Relaxed structures: Fm-3m Ag(100) on R-3m CaCN2(01-12)

12 cells of Ag(100) on 5 of CaCN2(01-12), with [02-1] along [4-3-11]; the film is strained by +0.4% and −1.8% in the plane and +1.0% along its normal. The learned potential PET-MAD placed the film on the substrate, for up to three pairs of terminations. DFT then relaxed up to 6 Å on each side of the interface, with the rest of the substrate held and the rest of the film rigid, and the same atoms of each slab alone.

The interface (Ag72C35Ca35N70), relaxed in r2SCAN+rVV10:
212
Lattice="-7.3338 5.3789 0 -3.6669 -10.7578 0 0 0 44.8" pbc="T T F"
N -5.499 -9.076 6.889
N -9.165 -3.698 6.889
N -5.499 -3.697 6.889
N -1.832 -3.697 6.889
N -5.499 1.681 6.889
Ca -7.33 -7.609 7.331
Ca -3.664 -7.609 7.331
C -9.165 -4.857 7.254
C -5.498 -4.857 7.254
C -1.831 -4.857 7.254
Ca -7.33 -2.231 7.331
Ca -3.664 -2.231 7.331
C -5.498 0.521 7.254
C -1.831 0.521 7.254
Ca -7.33 3.148 7.331
N -9.164 -6.034 7.644
N -5.497 -6.034 7.644
N -9.164 -0.655 7.644
N -5.497 -0.655 7.644
N -1.83 -0.655 7.644
N -7.334 -7.792 9.732
N -3.667 -7.792 9.732
N -7.334 -2.413 9.732
N -3.667 -2.413 9.732
N -7.334 2.966 9.732
C -3.667 -8.927 10.192
Ca -9.166 -6.234 10.151
Ca -5.499 -6.234 10.151
C -7.334 -3.548 10.192
C -3.667 -3.548 10.192
Ca -9.165 -0.855 10.151
Ca -5.499 -0.855 10.151
Ca -1.832 -0.855 10.151
C -7.334 1.831 10.192
C -3.667 1.831 10.192
N -3.666 -10.062 10.653
N -7.333 -4.683 10.653
N -3.666 -4.683 10.653
N -7.333 0.696 10.653
N -3.666 0.696 10.653
N -9.167 -6.558 12.611
N -5.5 -6.558 12.611
N -9.167 -1.179 12.611
N -5.5 -1.179 12.611
N -1.833 -1.179 12.611
Ca -3.667 -10.379 13.096
C -5.5 -7.689 13.096
Ca -7.334 -5 13.096
Ca -3.667 -5 13.096
C -9.167 -2.31 13.096
C -5.5 -2.31 13.096
C -1.834 -2.31 13.096
Ca -7.334 0.379 13.096
Ca -3.667 0.379 13.096
C -5.5 3.069 13.096
N -5.5 -8.82 13.58
N -9.167 -3.441 13.58
N -5.5 -3.441 13.58
N -1.834 -3.441 13.58
N -5.5 1.938 13.58
N -3.667 -10.687 15.531
N -7.334 -5.308 15.531
N -3.667 -5.308 15.531
N -7.334 0.071 15.531
N -3.667 0.071 15.531
Ca -5.5 -9.129 16.015
C -7.334 -6.439 16.015
C -3.667 -6.439 16.015
Ca -9.167 -3.75 16.015
Ca -5.5 -3.75 16.015
Ca -1.834 -3.75 16.015
C -7.334 -1.06 16.015
C -3.667 -1.06 16.015
Ca -5.5 1.629 16.015
C -7.334 4.319 16.015
N -7.334 -7.57 16.499
N -3.667 -7.57 16.499
N -7.334 -2.191 16.499
N -3.667 -2.191 16.499
N -7.334 3.188 16.499
N -9.167 -4.058 18.45
N -5.5 -4.058 18.45
N -1.833 -4.058 18.45
N -5.5 1.321 18.45
N -1.833 1.321 18.45
Ca -7.334 -7.879 18.934
Ca -3.667 -7.879 18.934
C -9.167 -5.189 18.934
C -5.5 -5.189 18.934
C -1.834 -5.189 18.934
Ca -7.334 -2.5 18.934
Ca -3.667 -2.5 18.934
C -5.5 0.19 18.934
C -1.833 0.19 18.934
Ca -7.334 2.879 18.934
N -9.167 -6.32 19.419
N -5.5 -6.32 19.419
N -9.167 -0.941 19.419
N -5.5 -0.941 19.419
N -1.833 -0.941 19.419
N -3.667 -8.178 21.379
N -7.33 -2.789 21.37
N -3.672 -2.806 21.367
N -7.332 2.58 21.372
N -3.663 2.585 21.375
C -3.68 -9.317 21.838
Ca -9.166 -6.612 21.845
C -7.328 -3.924 21.837
C -3.664 -3.936 21.846
Ca -5.492 -1.232 21.841
C -7.333 1.445 21.84
C -3.655 1.449 21.841
Ca -5.497 -6.613 21.851
Ca -1.84 -1.259 21.853
Ca -9.166 -1.245 21.857
N -3.691 -10.456 22.294
N -7.327 -5.06 22.302
N -3.657 -5.067 22.324
N -7.334 0.309 22.305
N -3.649 0.313 22.304
N -5.499 -6.841 24.304
N -9.155 -1.496 24.323
N -5.475 -1.469 24.273
N -1.858 -1.527 24.329
N -5.505 3.91 24.271
Ca -3.701 -10.72 24.708
C -5.502 -8.003 24.703
Ca -7.342 -5.276 24.721
Ca -3.646 -5.309 24.745
C -9.2 -2.671 24.701
C -5.473 -2.627 24.693
Ca -7.3 0.05 24.716
Ca -3.664 0.082 24.732
C -5.487 2.747 24.679
C -1.818 -2.684 24.75
N -5.504 -9.162 25.105
N -9.237 -3.834 25.075
N -5.478 -3.773 25.124
N -5.466 1.592 25.085
N -1.785 -3.839 25.16
Ag -5.563 -9.078 27.531
Ag -10.057 -4.463 27.616
Ag -3.852 -3.634 27.644
Ag -6.593 -2.79 27.604
Ag -9.276 -1.727 27.628
Ag -8.407 0.971 27.591
Ag -4.708 2.592 27.588
Ag -4.699 -6.345 27.699
Ag -2.878 -0.982 27.703
Ag -5.642 -0.105 27.654
Ag -7.424 3.651 27.682
Ag -7.418 -5.515 27.795
Ag -7.463 -0.917 29.643
Ag -3.75 -8.122 29.662
Ag -6.511 -7.317 29.687
Ag -9.278 -6.332 29.712
Ag -2.87 -5.392 29.685
Ag -5.617 -4.538 29.728
Ag -8.344 -3.604 29.707
Ag -1.946 -2.724 29.706
Ag -4.723 -1.865 29.693
Ag -1.014 0.005 29.674
Ag -3.788 0.836 29.657
Ag -6.545 1.752 29.656
Ag -2.868 -0.937 31.746
Ag -5.618 -0.048 31.741
Ag -5.606 -9.024 31.77
Ag -4.689 -6.339 31.751
Ag -7.439 -5.443 31.754
Ag -10.186 -4.519 31.762
Ag -3.778 -3.633 31.774
Ag -6.541 -2.727 31.766
Ag -9.28 -1.824 31.751
Ag -8.351 0.853 31.756
Ag -4.7 2.624 31.757
Ag -7.449 3.547 31.756
Ag -3.778 -8.117 33.835
Ag -6.528 -7.22 33.835
Ag -9.278 -6.324 33.835
Ag -2.861 -5.427 33.835
Ag -5.611 -4.531 33.835
Ag -8.361 -3.634 33.835
Ag -1.944 -2.738 33.835
Ag -4.694 -1.841 33.835
Ag -7.445 -0.945 33.835
Ag -1.028 -0.048 33.835
Ag -3.778 0.848 33.835
Ag -6.528 1.745 33.835
Ag -5.615 -9.016 35.903
Ag -4.698 -6.327 35.903
Ag -7.448 -5.431 35.903
Ag -10.198 -4.534 35.903
Ag -3.781 -3.638 35.903
Ag -6.531 -2.741 35.903
Ag -9.281 -1.845 35.903
Ag -2.864 -0.948 35.903
Ag -5.614 -0.052 35.903
Ag -8.365 0.845 35.903
Ag -4.698 2.638 35.903
Ag -7.448 3.534 35.903
Ag -3.781 -8.119 37.932
Ag -6.532 -7.222 37.932
Ag -9.282 -6.326 37.932
Ag -2.865 -5.429 37.932
Ag -5.615 -4.533 37.932
Ag -8.365 -3.636 37.932
Ag -1.948 -2.74 37.932
Ag -4.698 -1.843 37.932
Ag -7.448 -0.947 37.932
Ag -1.031 -0.05 37.932
Ag -3.781 0.846 37.932
Ag -6.531 1.743 37.932

The strained slab of Fm-3m Ag(100) alone (Ag72), relaxed in r2SCAN+rVV10:
72
Lattice="-7.3338 5.3789 0 -3.6669 -10.7578 0 0 0 24" pbc="T T F"
Ag -5.608 -9.02 6.873
Ag -4.691 -6.331 6.873
Ag -7.441 -5.434 6.873
Ag -10.191 -4.538 6.873
Ag -3.774 -3.642 6.873
Ag -6.525 -2.745 6.873
Ag -9.275 -1.849 6.873
Ag -2.858 -0.952 6.873
Ag -5.608 -0.056 6.873
Ag -8.358 0.841 6.873
Ag -4.691 2.634 6.873
Ag -7.441 3.53 6.873
Ag -3.774 -8.125 8.902
Ag -6.524 -7.229 8.902
Ag -9.275 -6.332 8.902
Ag -2.857 -5.436 8.902
Ag -5.608 -4.539 8.902
Ag -8.358 -3.643 8.902
Ag -1.941 -2.746 8.902
Ag -4.691 -1.85 8.902
Ag -7.441 -0.953 8.902
Ag -1.024 -0.057 8.902
Ag -3.774 0.84 8.902
Ag -6.524 1.736 8.902
Ag -5.607 -9.021 10.97
Ag -4.69 -6.332 10.97
Ag -7.44 -5.436 10.97
Ag -10.19 -4.539 10.97
Ag -3.773 -3.643 10.97
Ag -6.523 -2.746 10.97
Ag -9.274 -1.85 10.97
Ag -2.857 -0.953 10.97
Ag -5.607 -0.057 10.97
Ag -8.357 0.84 10.97
Ag -4.69 2.633 10.97
Ag -7.44 3.529 10.97
Ag -3.772 -8.125 13.03
Ag -6.522 -7.228 13.03
Ag -9.273 -6.332 13.03
Ag -2.856 -5.435 13.03
Ag -5.606 -4.539 13.03
Ag -8.356 -3.642 13.03
Ag -1.939 -2.746 13.03
Ag -4.689 -1.849 13.03
Ag -7.439 -0.953 13.03
Ag -1.022 -0.056 13.03
Ag -3.772 0.84 13.03
Ag -6.522 1.736 13.03
Ag -5.609 -9.024 15.098
Ag -4.692 -6.335 15.098
Ag -7.443 -5.439 15.098
Ag -10.193 -4.542 15.098
Ag -3.776 -3.646 15.098
Ag -6.526 -2.749 15.098
Ag -9.276 -1.853 15.098
Ag -2.859 -0.956 15.098
Ag -5.609 -0.06 15.098
Ag -8.359 0.837 15.098
Ag -4.692 2.63 15.098
Ag -7.442 3.526 15.098
Ag -3.776 -8.127 17.127
Ag -6.526 -7.23 17.127
Ag -9.276 -6.334 17.127
Ag -2.859 -5.437 17.127
Ag -5.609 -4.541 17.127
Ag -8.36 -3.644 17.127
Ag -1.942 -2.748 17.127
Ag -4.693 -1.851 17.127
Ag -7.443 -0.955 17.127
Ag -1.026 -0.058 17.127
Ag -3.776 0.838 17.127
Ag -6.526 1.735 17.127
